Relaxed structures: amorphous SiO2/HfO2 with an oxide layer of 75% Nd and 25% Ac

Each slab has the added oxide between SiO2 below and HfO2 above. Learned potentials melted, quenched and relaxed it. DFT then relaxed only its middle, for up to 12 steps.

A slab (Ac2Hf24Nd6O108Si24), relaxed in r2SCAN:
164
Lattice="10.5 0 0 0 10.5 0 0 0 30" pbc="T T F"
O 7.506 3.908 5.309
O 5.923 6.235 5.499
O 10.264 2.8 5.587
Si 8.931 3.667 6.096
O 4.933 3.802 6.143
Si 6.281 4.722 6.071
O 3.517 6.931 6.128
O 5.306 8.948 6.141
O 1.143 0.468 6.217
O 2.437 2.69 6.223
O 4.754 1.205 6.435
O 9.44 5.187 6.405
Si 5.055 7.336 6.365
Si 0.943 2.064 6.502
O 1.452 8.335 6.623
Si 3.985 2.627 6.772
O 1.377 5.684 6.948
Si 2.263 7.018 7.131
Si 4.836 10.209 7.1
Si 1.723 9.815 7.202
O 8.547 2.899 7.478
O 3.308 9.922 7.527
O 6.855 5.044 7.56
Si 10.419 5.594 7.627
O 5.298 7.05 7.952
O 0.447 2.175 8.072
O 3.798 2.827 8.376
O 10.167 6.987 8.403
O 5.816 10.239 8.405
Si 6.586 6.3 8.544
O 7.691 7.498 8.609
O 1.031 9.946 8.624
Si 9.658 3 8.657
O 2.628 7.058 8.712
O 10.247 4.505 8.809
Si 9.061 7.397 9.526
Si 5.256 10.27 9.927
Si 3.76 2.526 9.953
O 8.919 2.481 9.983
Si 3.118 7.812 10.039
O 9.566 8.889 10.002
O 6.38 5.894 10.085
O 4.087 9.118 10.1
Si 0.573 9.423 10.058
O 4.698 1.247 10.277
O 2.321 2.081 10.556
O 4.183 3.911 10.626
O 1.678 8.346 10.691
O 9.042 6.482 10.862
O 3.74 6.658 10.92
O 6.488 9.998 10.884
O 0.717 0.085 11.157
Si 3.735 5.16 11.544
Si 8.978 2.32 11.609
Si 1.352 1.497 11.688
O 0.117 2.533 11.817
O 8.541 0.813 11.997
Nd 7.138 6.605 12.13
O 2.333 4.863 12.247
Si 7.267 10.29 12.288
O 8.44 3.549 12.5
Nd 0.165 4.953 12.561
O 5.017 5.346 12.567
O 7.55 8.827 12.837
O 1.877 1.096 13.144
O 6.335 0.827 13.156
Nd 2.03 9.049 13.207
O 0.517 7.328 13.512
O 3.974 7.938 13.642
O 4.952 3.144 13.861
Si 5.143 4.753 14.088
Si 5.512 1.608 14.272
O 8.969 5.965 14.255
O 0.475 3.726 14.494
O 6.569 5.33 14.578
Si 10.099 7.021 14.815
O 4.321 0.721 14.88
O 3.989 5.59 14.96
O 1.118 9.847 15.042
Si 4.13 7.305 15.097
Hf 1.114 1.371 15.169
Ac 8.435 3.539 15.259
O 6.295 2.042 15.651
O 9.165 8.085 15.668
O 9.74 1.574 15.79
O 2.617 2.476 15.791
O 5.571 7.621 15.809
O 0.559 6.497 16
Hf 7.465 6.937 16.08
Nd 2.005 4.673 16.155
O 3.064 7.829 16.194
Hf 4.332 1.925 16.606
O 7.852 5.255 17.045
Nd 0.871 8.751 17.04
O 1.239 0.682 17.255
O 4.287 3.805 17.284
O 0.56 3.454 17.519
O 7.11 8.148 17.699
Hf 9.98 1.568 17.856
Nd 4.731 8.857 17.854
O 4.009 0.616 17.998
O 8.237 2.631 17.982
O 9.596 10.093 18.365
Hf 7.676 4.303 18.845
O 2.499 5.533 18.781
O 2.51 8.624 18.798
O 6.358 10.376 18.767
O 5.959 5.483 18.876
O 9.582 5.012 19.14
Hf 4.317 4.174 19.227
Hf 7.973 9.384 19.194
Hf 0.959 3.871 19.428
Ac 2.287 0.546 19.742
O 0.219 2.06 19.729
O 5.93 2.935 19.687
O 2.786 2.958 19.666
O 4.571 7.772 19.93
Hf 2.521 6.998 20.13
O 0.543 7.716 20.099
O 7.913 7.686 20.278
Hf 6.013 1.042 20.406
Hf 9.612 6.446 20.523
Hf 6.069 6.622 20.506
O 7.703 0.027 20.905
O 4.375 0.141 20.93
O 7.707 5.188 20.883
O 4.283 5.397 20.917
O 0.859 5.27 20.963
O 2.53 1.268 22.584
O 6.03 1.272 22.584
O 9.531 1.267 22.585
O 2.529 6.516 22.568
O 6.026 6.52 22.567
O 9.532 6.516 22.571
O 2.53 3.986 22.768
O 6.031 3.991 22.771
O 9.534 3.986 22.766
O 2.529 9.241 22.775
O 6.031 9.245 22.778
O 9.529 9.241 22.775
Hf 0.782 5.103 23.05
Hf 4.279 5.102 23.049
Hf 7.783 5.103 23.047
Hf 0.78 10.355 23.067
Hf 4.28 10.355 23.066
Hf 7.781 10.356 23.068
Hf 2.53 2.518 24.166
Hf 6.031 2.52 24.166
Hf 9.532 2.521 24.165
Hf 2.529 7.762 24.157
Hf 6.029 7.763 24.157
Hf 9.529 7.764 24.158
O 0.783 1.221 24.543
O 4.281 1.221 24.541
O 7.781 1.223 24.543
O 0.783 6.467 24.526
O 4.278 6.465 24.525
O 7.778 6.468 24.521
O 0.78 3.665 24.584
O 4.279 3.664 24.582
O 7.783 3.665 24.581
O 0.778 8.908 24.588
O 4.278 8.907 24.586
O 7.78 8.909 24.59

A slab (Ac2Hf24Nd6O108Si24), relaxed in r2SCAN:
164
Lattice="10.5 0 0 0 10.5 0 0 0 30" pbc="T T F"
O 0.204 5.249 5.413
O 2.096 7.242 5.546
O 9.776 2.42 5.668
O 7.091 1.838 5.813
O 10 7.893 5.768
O 7.37 8.236 5.751
O 4.869 7.239 5.882
O 8.949 10.359 5.877
Si 0.604 6.722 6.033
Si 10.411 3.842 6.25
Si 8.625 1.405 6.299
Si 8.78 8.806 6.35
O 4.255 3.054 6.418
Si 3.409 7.758 6.391
O 3.461 9.398 6.415
Si 6.324 7.329 6.604
Si 5.748 2.313 6.701
O 1.421 3.504 6.833
O 7.015 5.874 6.793
O 5.224 0.851 7.222
O 9.135 4.276 7.162
Si 2.862 2.906 7.339
Si 3.783 0.12 7.446
O 2.651 1.291 7.409
O 6.499 3.457 7.573
Si 7.624 4.631 7.617
O 0.657 6.54 7.651
O 8.755 1.414 7.943
O 3.221 7.095 7.869
O 8.639 8.682 7.998
O 6.136 8.044 8.067
Si 1.826 6.92 8.692
O 3.176 3.6 8.798
O 3.758 9.966 8.908
Si 7.291 8.768 8.957
O 7.843 4.937 9.181
O 7.026 10.352 9.205
Si 8.237 0.933 9.387
O 1.724 8.258 9.581
O 1.74 5.661 9.7
O 9.43 0.181 10.133
O 7.772 2.292 10.142
Si 2.823 4.5 10.093
Si 2.693 9.553 10.073
O 7.618 7.973 10.29
O 1.52 0.112 10.448
Si 7.731 3.873 10.507
O 4.121 5.347 10.592
Nd 9.296 6.708 10.948
O 6.314 4.101 11.239
Si 0.093 10.361 11.229
O 2.234 3.582 11.25
O 8.981 4.326 11.411
O 3.515 9.129 11.38
Si 5.112 4.987 11.849
O 10.451 8.812 11.78
O 0.658 6.048 12.406
O 5.735 6.356 12.447
O 10.311 0.815 12.483
O 3.567 1.684 12.521
Si 2.928 3.12 12.712
Nd 2.275 7.784 12.766
O 4.16 4.246 12.925
Nd 10.094 2.991 13.252
O 8.79 6.778 13.307
Nd 4.607 10.436 13.32
O 6.594 8.744 13.512
Si 10.319 6.366 13.731
Si 5.758 7.375 13.723
O 1.734 3.279 13.758
O 6.163 1.423 14.042
O 2.281 9.648 14.007
O 4.227 7.797 14.118
Ac 8.99 9.53 14.132
O 7.664 3.861 14.275
O 8.727 1.519 14.523
O 0.579 7.57 14.51
Si 7.304 2.305 14.716
O 10.079 5.162 14.794
O 6.208 6.537 15.074
Hf 8.02 5.644 15.275
Si 2.397 10.023 15.567
O 4.003 10.382 15.687
O 1.171 0.58 15.789
O 8.59 7.565 16.005
O 6.907 2.451 16.31
Nd 4.674 7.838 16.652
Ac 0.764 6.505 16.813
O 2.318 8.88 16.776
O 9.566 9.975 16.82
O 6.438 9.38 17.034
Si 0.15 0.677 17.065
O 8.437 4.917 17.066
O 9.936 2.113 17.172
O 3.387 2.381 17.191
Nd 5.205 1.076 17.255
O 3.228 6.167 17.36
Hf 8.194 8.683 17.675
Hf 8.21 2.871 17.824
O 1.107 0.492 18.383
O 9.458 7.153 18.453
O 7.501 1.102 18.608
O 6.663 4.106 18.742
O 1.37 4.323 18.652
O 6.825 7.272 18.668
Hf 2.481 2.255 18.859
O 1.481 7.476 18.943
O 3.627 0.575 19.145
O 4.199 8.356 19.088
Hf 2.437 9.437 19.051
Hf 2.863 5.637 19.24
Hf 8.127 5.655 19.173
O 9.115 3.732 19.431
O 3.802 3.643 19.631
O 9.078 9.391 19.769
O 4.476 5.932 20.338
Hf 5.616 7.602 20.287
Hf 10.456 7.775 20.302
Hf 7.786 0.422 20.415
Hf 5.588 4.029 20.402
Hf 0.282 4.196 20.43
O 9.505 5.974 20.62
O 1.36 2.542 20.735
O 6.835 5.794 20.822
O 1.466 9.218 20.768
O 6.599 9.414 20.789
O 6.768 2.297 20.882
O 1.548 5.81 20.86
O 0.179 0.607 22.495
O 5.428 0.606 22.496
O 0.179 4.105 22.492
O 5.428 4.106 22.498
O 0.178 7.612 22.494
O 5.428 7.605 22.494
O 2.707 0.61 22.689
O 7.957 0.604 22.695
O 2.707 4.109 22.691
O 7.955 4.103 22.691
O 2.706 7.611 22.686
O 7.956 7.607 22.693
Hf 1.593 2.359 22.977
Hf 6.841 2.353 22.981
Hf 1.592 5.861 22.975
Hf 6.842 5.855 22.98
Hf 1.589 9.361 22.976
Hf 6.842 9.356 22.98
Hf 4.176 0.607 24.081
Hf 9.43 0.605 24.083
Hf 4.178 4.108 24.082
Hf 9.429 4.104 24.078
Hf 4.176 7.609 24.078
Hf 9.429 7.608 24.081
O 0.225 5.86 24.448
O 5.467 9.356 24.448
O 0.224 2.359 24.451
O 3.031 2.36 24.506
O 5.473 2.356 24.454
O 8.282 2.356 24.508
O 3.032 5.861 24.502
O 5.475 5.86 24.454
O 8.284 5.855 24.503
O 0.22 9.361 24.45
O 3.026 9.36 24.505
O 8.277 9.356 24.513

A slab (Ac2Hf24Nd6O108Si24), relaxed in r2SCAN:
164
Lattice="10.5 0 0 0 10.5 0 0 0 29" pbc="T T F"
O 5.003 0.852 5.142
O 7.592 0.254 5.151
O 8.409 8.034 5.156
O 2.281 0.068 5.428
O 10.147 10.115 5.377
O 7.334 5.437 5.529
O 4.732 4.597 5.591
O 6.743 2.852 5.697
Si 8.635 9.6 5.679
Si 6.46 1.243 5.811
Si 3.574 0.929 5.94
O 3.147 2.494 5.895
O 2.041 4.934 5.865
O 9.927 5.965 5.962
Si 8.407 6.592 5.987
Si 6.264 4.363 6.146
Si 3.355 4.049 6.28
Si 0.918 10.482 6.326
Si 0.693 5.272 6.732
O 0.814 1.424 7.048
O 8.428 9.501 7.288
O 3.861 0.274 7.415
O 6.341 0.931 7.404
O 0.218 3.897 7.397
O 7.872 6.981 7.479
O 0.94 9.397 7.53
O 5.873 8.886 7.595
O 6.105 4.55 7.778
O 3.555 4.084 7.905
O 1.153 6.205 7.96
Si 7.405 8.448 7.983
Si 0.314 2.493 8.138
Si 5.293 10.36 8.056
O 9.287 2.164 8.531
Si 4.897 4.13 8.819
Si 0.675 9.482 9.14
O 1.365 2.493 9.337
Si 0.353 6.425 9.393
O 9.811 10.318 9.449
O 7.632 8.765 9.531
O 5.235 2.741 9.668
O 9.298 5.915 9.736
O 0.303 7.996 9.651
O 4.99 10.25 9.652
Si 9.245 1.24 9.892
O 4.577 5.268 9.924
O 1.924 10.075 9.929
O 7.686 1.398 10.325
O 7.264 4.059 10.398
O 1.342 5.708 10.428
Nd 2.724 1.426 10.713
Si 6.587 2.577 10.712
Si 8.569 4.938 10.843
O 4.524 7.716 10.811
O 9.751 3.896 11.016
Si 4.962 9.267 10.958
Si 7.782 8.584 11.121
O 10.249 1.51 11.233
Si 4.411 6.147 11.233
O 7.264 7.037 11.197
O 6.417 9.386 11.681
Si 0.071 2.937 11.948
O 3.936 10.031 11.918
O 1.606 3.623 11.975
Si 1.564 5.329 11.969
O 9.009 8.959 12.036
O 6.08 2.143 12.153
O 3.107 5.874 12.179
O 5.475 5.704 12.406
O 8.222 5.25 12.463
Si 6.994 6.296 12.615
O 0.527 5.981 12.991
O 2.141 0.759 13.092
Si 3.184 10.02 13.42
O 10.231 2.866 13.508
Nd 6.617 0.422 13.749
O 6.787 7.272 13.843
O 2.453 8.624 13.754
Nd 10.473 8.707 13.912
O 4.447 10.276 14.415
Nd 4.156 6.57 14.575
Hf 1.077 1.85 14.701
O 8.243 9.313 14.907
Nd 10.394 5.126 15.126
O 2.292 5.458 15.081
O 0.449 0.061 15.205
O 2.807 2.488 15.204
O 8.031 5.517 15.48
O 6.571 1.562 15.57
O 4.826 4.609 15.587
Hf 7.664 7.517 15.726
O 10.008 7.364 15.907
O 0.052 2.946 16.097
O 5.689 7.434 16.317
Nd 6.783 3.685 16.4
Hf 3.057 4.127 16.417
Ac 4.453 0.473 17.011
Ac 9.398 0.281 17.101
O 1.267 4.838 17.485
O 8.246 8.438 17.621
O 3.219 2.509 17.736
O 3.206 8.731 17.683
O 8.501 2.457 17.757
O 3.715 5.675 17.826
O 9.149 5.456 18.001
Hf 10.054 7.354 18.086
Hf 10.271 3.547 18.238
Hf 4.737 7.43 18.165
O 0.394 9.219 18.331
O 5.897 1.613 18.374
O 0.56 1.676 18.506
O 5.677 9.311 18.526
O 6.568 4.15 18.672
O 1.076 7.004 19.32
O 6.339 6.971 19.335
Hf 2.128 8.889 19.344
Hf 7.355 2.192 19.401
Hf 2.356 5.385 19.374
Hf 7.33 8.879 19.436
Hf 2.285 2.166 19.454
Hf 7.722 5.481 19.484
O 3.028 0.241 19.748
O 8.243 0.244 19.658
O 1.016 3.851 19.783
O 3.521 7.312 19.916
O 8.852 7.351 19.885
O 8.806 3.741 19.987
O 3.529 3.796 20.01
O 2.288 2.016 21.563
O 7.536 2.019 21.574
O 2.285 5.52 21.567
O 7.532 5.522 21.58
O 2.283 9.011 21.563
O 7.531 9.015 21.576
O 4.816 2.015 21.764
O 10.064 2.017 21.768
O 4.815 5.515 21.761
O 10.061 5.517 21.768
O 4.812 9.013 21.769
O 10.059 9.012 21.772
Hf 3.703 0.264 22.046
Hf 3.701 3.764 22.046
Hf 3.698 7.263 22.049
Hf 8.951 0.265 22.058
Hf 8.949 3.765 22.061
Hf 8.945 7.265 22.062
Hf 1.041 2.013 23.151
Hf 6.286 2.014 23.158
Hf 1.036 5.514 23.154
Hf 6.28 5.514 23.161
Hf 1.04 9.011 23.153
Hf 6.285 9.013 23.161
O 2.334 0.261 23.517
O 7.581 0.266 23.529
O 2.334 3.76 23.52
O 7.581 3.762 23.535
O 2.334 7.266 23.527
O 7.581 7.269 23.541
O 5.139 0.266 23.58
O 10.394 0.265 23.58
O 5.138 3.767 23.578
O 10.393 3.767 23.582
O 5.138 7.261 23.58
O 10.392 7.262 23.585

A slab (Ac2Hf24Nd6O108Si24), relaxed in r2SCAN:
164
Lattice="10.5 0 0 0 10.5 0 0 0 30" pbc="T T F"
O 1.678 7.81 5.396
O 2.26 10.498 5.628
O 1.025 2.388 5.838
O 1.518 5.007 5.893
O 9.948 6.637 5.861
O 4.038 8.484 6.048
O 7.526 5.428 6.167
Si 1.042 6.544 6.177
Si 2.509 8.99 6.154
Si 2.102 1.363 6.503
O 3.497 2.172 6.493
O 5.216 6.1 6.528
O 5.747 3.474 6.568
Si 0.705 3.779 6.613
O 9.637 4.157 6.586
O 5.687 0.768 6.653
Si 9.001 5.64 6.715
Si 6.244 4.941 7.014
Si 4.978 2.168 7.108
Si 4.938 7.596 7.056
O 6.199 8.6 7.328
O 2.074 9.091 7.706
O 1.365 6.654 7.776
Si 6.011 10.142 7.795
O 1.629 1.094 8.052
O 0.963 3.523 8.215
O 8.922 6.267 8.207
O 4.189 7.248 8.424
O 7.383 0.137 8.463
O 9.574 1.588 8.512
O 6.573 4.87 8.621
Si 1.471 7.997 8.701
O 4.911 2.234 8.751
O 4.709 10.22 8.82
Si 0.591 2.062 8.855
O 10.448 8.305 9.129
Si 8.236 1.189 9.331
Si 9.494 7.028 9.545
O 7.571 2.663 9.705
Si 4.613 0.997 9.798
Si 3.671 6.803 9.864
Si 6.731 4.022 9.993
O 2.349 7.741 10.039
O 3.346 5.243 10.111
O 0.849 2.096 10.448
O 10.434 6.099 10.512
O 8.188 7.402 10.481
O 3.21 0.928 10.567
O 8.788 0.639 10.723
O 5.853 0.826 10.85
O 5.372 3.705 10.777
O 4.838 7.088 10.899
O 7.569 4.928 11.099
Si 2.16 1.861 11.416
Si 4.006 4.378 11.353
O 2.951 3.217 11.666
Si 7.789 6.451 11.754
O 10.237 9.211 12.028
O 5.022 9.15 12.126
Si 9.108 10.288 12.082
Si 0.198 6.068 12.151
Si 6.011 10.38 12.151
O 7.52 9.843 12.45
Si 5.009 7.526 12.452
O 0.709 4.631 12.667
O 4.296 5.16 12.707
O 9.097 6.185 12.703
O 6.574 6.988 12.702
O 1.681 1.18 12.768
Ac 9.192 3.229 12.768
O 1.244 7.069 12.814
Nd 1.785 9.272 13.228
O 9.384 0.867 13.273
O 5.548 0.798 13.41
O 3.891 7.526 13.592
O 7.427 2.821 14.227
Nd 2.616 5.637 14.27
O 3.252 0.117 14.747
Si 4.82 0.254 14.798
Nd 7.723 0.511 14.857
O 3.312 3.542 14.961
O 10.298 3.434 15.06
Nd 1.777 1.991 15.153
O 0.838 9.344 15.248
O 5.672 9.459 15.273
Nd 5.703 3.744 15.4
O 8.467 8.584 15.686
O 0.414 6.282 15.789
O 5.333 1.41 15.862
O 7.74 5.433 16.001
O 4.615 5.885 16.127
Hf 9.599 4.826 16.222
Nd 6.497 7.506 16.282
Hf 10.226 8.236 16.349
O 8.514 1.152 16.734
O 2.02 1.512 17.401
O 5.649 3.896 17.893
Ac 4.518 0.369 18.001
Hf 4.379 5.5 18.049
O 10.161 4.28 18.106
O 10.12 7.019 18.114
O 6.661 9.289 18.063
O 9.936 9.534 18.111
O 2.606 4.371 18.238
O 2.45 9.621 18.345
Hf 8.111 0.28 18.388
O 5.7 6.901 18.543
O 2.86 6.884 18.562
Hf 0.919 0.496 18.681
Hf 1.106 5.79 18.751
O 6.673 1.472 19.026
O 9.553 1.443 19.178
O 4.299 1.986 19.75
Hf 6.11 3.212 19.739
Hf 6.487 8.242 19.839
Hf 2.79 3.201 19.884
Hf 9.844 3.235 19.857
Hf 9.725 8.189 19.852
Hf 2.626 8.411 19.875
O 1.239 1.978 20.025
O 8.097 7.107 20.004
O 7.989 3.966 20.235
O 4.537 9.217 20.193
O 4.49 4.556 20.284
O 0.968 7.129 20.255
O 8.099 9.653 20.289
O 0.986 4.506 20.356
O 0.963 9.686 20.361
O 2.765 3.224 21.991
O 6.268 3.225 21.992
O 9.768 3.226 21.994
O 2.767 8.475 21.98
O 6.264 8.477 21.981
O 9.768 8.48 21.979
O 2.766 0.501 22.175
O 6.267 0.501 22.178
O 9.767 0.506 22.176
O 2.767 5.748 22.186
O 6.268 5.749 22.184
O 9.768 5.752 22.174
Hf 1.016 4.634 22.475
Hf 4.517 4.635 22.476
Hf 8.018 4.634 22.476
Hf 1.016 9.886 22.462
Hf 4.515 9.885 22.46
Hf 8.017 9.888 22.461
Hf 2.767 1.967 23.57
Hf 6.267 1.967 23.573
Hf 9.767 1.967 23.574
Hf 2.767 7.223 23.567
Hf 6.268 7.224 23.567
Hf 9.768 7.222 23.561
O 1.018 3.26 23.947
O 4.516 3.26 23.945
O 8.016 3.26 23.949
O 1.016 8.513 23.933
O 4.515 8.514 23.934
O 8.013 8.513 23.93
O 1.017 0.818 23.993
O 4.515 0.818 23.991
O 8.017 0.818 23.995
O 1.012 6.073 23.997
O 4.517 6.073 23.999
O 8.021 6.074 23.996

A slab (Ac2Hf24Nd6O108Si24), relaxed in r2SCAN:
164
Lattice="10.5 0 0 0 10.5 0 0 0 30" pbc="T T F"
O 0.426 2.668 5.349
O 5.72 2.302 5.415
O 3.056 2.138 5.472
O 8.345 2.953 5.502
O 6.562 4.777 5.98
Si 6.883 3.196 6.11
Si 9.728 3.36 6.21
Si 4.426 1.811 6.263
Si 1.737 2.535 6.305
O 10.031 4.957 6.335
O 4.343 6.039 6.304
O 3.531 8.483 6.383
O 1.696 6.511 6.483
O 4.562 0.267 6.639
Si 3.181 6.99 6.885
Si 5.746 5.693 7.029
O 1.871 3.975 7.074
Si 0.891 5.282 7.175
O 1.403 1.349 7.381
O 6.633 6.939 7.517
Si 4.098 9.515 7.506
O 4.299 2.592 7.686
O 6.863 2.815 7.705
O 9.836 2.84 7.764
O 9.449 0.381 8.239
Si 0.095 1.511 8.337
O 5.412 4.876 8.39
O 5.341 8.984 8.395
Si 5.512 3.273 8.505
O 3.284 7.019 8.519
O 7.892 8.933 8.567
O 0.522 5.616 8.714
Si 6.588 8.017 8.721
O 2.936 9.624 8.657
Si 8.364 10.277 9.266
O 7.115 0.763 9.532
Si 2.664 8.241 9.505
O 1.103 7.85 9.678
O 0.66 1.748 9.831
O 5.475 2.755 10.014
Si 0.497 6.408 10.096
O 6.737 7.353 10.173
Si 6.385 1.593 10.707
O 9.508 6.677 10.697
O 8.959 9.948 10.723
O 7.512 5.017 10.825
O 9.754 3.629 10.923
Si 7.863 6.603 11.076
O 3.148 8.436 11.078
Si 0.314 2.449 11.243
O 1.446 5.674 11.221
O 0.964 9.77 11.435
O 7.494 2.42 11.572
Si 8.283 3.813 11.557
O 5.487 0.744 11.692
O 1.622 3.115 11.948
Si 9.993 10.225 11.916
O 10.145 1.33 12.198
Si 2.155 9.031 12.26
Si 1.931 4.684 12.45
O 7.856 7.125 12.569
O 3.581 4.457 12.692
O 8.536 4.285 13.085
Nd 4.06 1.543 13.15
O 2.728 10.224 13.25
O 1.463 8.051 13.346
O 9.536 9.479 13.26
Nd 9.847 6.915 13.65
O 1.203 5.164 13.791
O 6.016 4.213 14.015
Si 4.402 4.635 14.13
Si 7.6 4.38 14.397
O 0.017 2.872 14.604
O 5.583 0.893 14.658
O 4.221 6.083 14.685
Nd 7.463 9.904 14.735
O 3.849 3.335 15.013
Nd 1.044 9.792 15.02
O 8.093 5.74 15.062
O 7.892 3.015 15.319
O 9.329 0.66 15.444
Si 9.421 2.289 15.585
O 9.461 8.204 15.646
O 6.566 8.19 15.834
Ac 1.468 3.88 16.143
Nd 5.721 2.222 16.403
O 2.857 9.058 16.364
Nd 4.473 7.319 16.492
O 1.782 0.986 16.67
Hf 8.053 7.053 16.692
O 7.079 0.411 17.055
O 9.885 2.591 17.102
O 2.98 5.618 17.317
O 9.521 5.747 17.352
O 6.414 5.856 17.368
Hf 2.857 10.371 17.872
Ac 9.672 0.18 17.982
O 4.644 0.951 18.05
O 7.925 8.438 18.384
O 4.576 8.881 18.602
O 4.609 3.664 18.709
O 1.233 9.42 18.706
Hf 6.251 10.243 18.767
O 7.914 3.509 18.862
O 1.103 4.189 18.943
Hf 6.344 4.875 19.11
Hf 9.601 5.029 19.143
Hf 3.031 5.154 19.18
O 7.993 0.349 19.59
O 2.601 1.483 19.757
O 4.858 6.1 19.781
O 10.026 1.588 19.949
O 7.817 5.99 19.913
O 10.16 6.832 19.89
O 2.511 6.869 20.004
O 5.968 1.188 20.304
Hf 4.398 2.367 20.273
Hf 8.252 7.911 20.297
Hf 1.062 8.261 20.32
Hf 7.98 2.204 20.414
Hf 1.058 2.677 20.39
Hf 4.38 7.946 20.381
O 6.312 8.789 20.686
O 6.253 3.682 20.879
O 2.895 3.846 20.88
O 9.769 3.872 20.909
O 9.781 9.147 20.87
O 2.856 9.194 20.915
O 1.049 2.621 22.506
O 4.551 2.621 22.503
O 8.058 2.619 22.507
O 1.048 7.872 22.496
O 4.55 7.873 22.497
O 8.054 7.868 22.498
O 1.047 5.146 22.698
O 4.548 5.145 22.7
O 8.051 5.145 22.699
O 1.048 10.399 22.69
O 4.553 10.399 22.692
O 8.052 10.396 22.688
Hf 2.796 4.031 22.989
Hf 6.299 4.033 22.99
Hf 9.799 4.028 22.993
Hf 2.798 9.284 22.977
Hf 6.301 9.282 22.98
Hf 9.8 9.278 22.976
Hf 1.048 1.364 24.086
Hf 4.551 1.367 24.085
Hf 8.052 1.361 24.086
Hf 1.047 6.62 24.082
Hf 4.547 6.621 24.083
Hf 8.05 6.618 24.085
O 2.796 7.912 24.449
O 2.799 0.217 24.505
O 6.304 0.217 24.508
O 9.798 0.212 24.506
O 2.801 2.658 24.46
O 6.298 2.659 24.46
O 9.8 2.655 24.468
O 2.796 5.471 24.513
O 6.299 5.473 24.512
O 9.797 5.469 24.516
O 6.295 7.913 24.455
O 9.799 7.91 24.454

A slab (Ac2Hf24Nd6O108Si24), relaxed in r2SCAN:
164
Lattice="10.5 0 0 0 10.5 0 0 0 30" pbc="T T F"
O 8.34 2.939 5.331
O 9.342 5.638 5.57
O 2.795 9.296 5.761
O 4.373 0.968 5.919
O 0.444 3.66 5.929
O 0.24 7.899 5.894
Si 9.357 4.074 6.017
O 2.63 5.498 6.035
O 7.881 7.636 6.291
O 5.598 9.187 6.341
Si 9.432 7.019 6.438
O 2.979 3.093 6.536
O 5.832 3.13 6.459
Si 4.148 9.952 6.466
O 5.072 6.774 6.629
Si 1.552 8.604 6.634
Si 7.42 2.819 6.739
Si 1.805 4.212 6.661
Si 4.413 2.364 6.767
Si 6.339 7.835 6.905
Si 3.541 6.37 7.084
O 8.438 3.956 7.415
O 2.469 7.542 7.498
O 0.802 9.751 7.497
O 7.462 1.465 7.672
O 9.897 6.681 7.978
O 1.189 4.68 8.118
O 3.784 10.035 8.059
O 4.423 2.023 8.356
O 3.766 5.393 8.358
O 6.7 7.83 8.483
Si 0.62 0.262 8.737
O 9.77 1.144 8.723
O 1.883 1.278 8.737
Si 3.447 0.871 8.92
Si 0.252 5.694 8.979
Si 8.202 1.289 9.127
O 7.678 10.345 9.719
O 9.814 4.671 9.869
Si 4.049 5.628 9.949
Si 6.678 7.116 9.941
O 5.677 5.862 10.069
O 0.739 6.776 10.098
O 0.98 10.037 10.191
O 3.518 7.165 10.3
O 7.97 2.294 10.355
O 8.135 6.577 10.377
O 3.541 0.526 10.463
O 3.36 4.537 10.872
O 6.402 8.356 10.958
Si 8.906 5.345 11.051
Si 6.947 9.85 11.069
Si 2.217 10.476 11.217
O 5.744 0.333 11.607
Si 0.422 7.091 11.701
O 7.935 4.343 11.835
Si 3.162 7.551 11.81
Si 8.219 2.754 11.909
O 2.798 9.143 12.01
O 1.715 1.122 12.215
O 9.974 5.835 12.182
O 10.368 8.474 12.2
O 1.873 6.723 12.372
Nd 1.951 3.52 12.506
O 7.823 10.199 12.477
O 9.623 2.371 12.573
O 4.378 7.183 12.805
Si 6.531 0.692 13
O 7.054 2.233 12.97
Nd 10.338 10.485 13.33
O 3.434 4.691 13.911
Si 4.262 6.103 14.091
O 5.739 0.342 14.337
O 1.077 3.401 14.593
O 5.725 5.779 14.581
Nd 3.717 9.212 14.694
O 1.686 10.228 14.744
O 3.238 7.009 15.012
O 9.073 0.685 15.094
Nd 9.407 3.047 15.264
Ac 5.69 3.923 16.093
Ac 1.888 5.153 16.078
O 6.676 8.476 16.221
Nd 7.13 0.237 16.286
Nd 1.837 0.978 16.628
O 9.981 5.235 16.688
O 7.665 2.451 16.752
O 3.608 9.549 16.827
O 3.794 2.287 16.853
O 4.076 5.41 16.976
O 0.06 2.491 17.13
O 7.223 5.828 17.141
Si 6.715 7.335 17.293
Hf 9.178 5.813 18.342
O 5.423 7.424 18.348
O 0.15 0.187 18.506
O 5.37 0.472 18.489
O 10.454 7.573 18.541
O 7.896 7.742 18.477
O 8.085 0.283 18.563
Hf 9.247 2.071 18.578
O 5.439 3.886 18.624
O 2.745 3.954 18.736
O 2.851 7.379 18.718
O 2.794 0.534 18.762
Hf 4.018 9.248 18.754
Hf 4.125 2.205 18.897
O 8.477 3.949 18.858
Hf 4.076 5.636 18.918
Hf 9.426 9.19 19.13
O 0.31 5.467 19.738
O 0.272 2.287 19.977
Hf 6.64 0.448 20.143
Hf 6.841 3.937 20.142
Hf 1.402 7.359 20.097
Hf 1.408 0.437 20.205
Hf 1.462 3.916 20.245
Hf 6.652 7.431 20.244
O 5.52 9.157 20.274
O 5.573 2.181 20.405
O 5.538 5.721 20.358
O 8.068 2.089 20.545
O 8.051 5.837 20.541
O 2.77 9.216 20.534
O 0.282 9.151 20.574
O 2.787 2.178 20.66
O 2.722 5.695 20.668
O 8.056 9.172 20.66
O 1.635 0.445 22.289
O 6.886 0.444 22.279
O 1.635 3.943 22.288
O 6.887 3.943 22.279
O 1.637 7.442 22.29
O 6.888 7.442 22.279
O 4.161 0.438 22.484
O 9.413 0.438 22.48
O 4.161 3.938 22.484
O 9.414 3.94 22.479
O 4.162 7.438 22.482
O 9.415 7.44 22.477
Hf 3.048 2.189 22.776
Hf 8.3 2.189 22.764
Hf 3.048 5.688 22.775
Hf 8.3 5.689 22.763
Hf 3.05 9.188 22.774
Hf 8.301 9.188 22.763
Hf 0.383 0.438 23.872
Hf 5.637 0.437 23.866
Hf 0.383 3.938 23.872
Hf 5.637 3.938 23.866
Hf 0.383 7.438 23.871
Hf 5.637 7.437 23.865
O 1.678 2.192 24.248
O 6.93 2.191 24.236
O 1.677 5.689 24.247
O 6.93 5.691 24.234
O 1.678 9.191 24.245
O 6.929 9.19 24.233
O 4.491 2.188 24.297
O 9.737 2.189 24.292
O 4.49 5.688 24.297
O 9.736 5.69 24.293
O 4.49 9.187 24.297
O 9.736 9.187 24.294
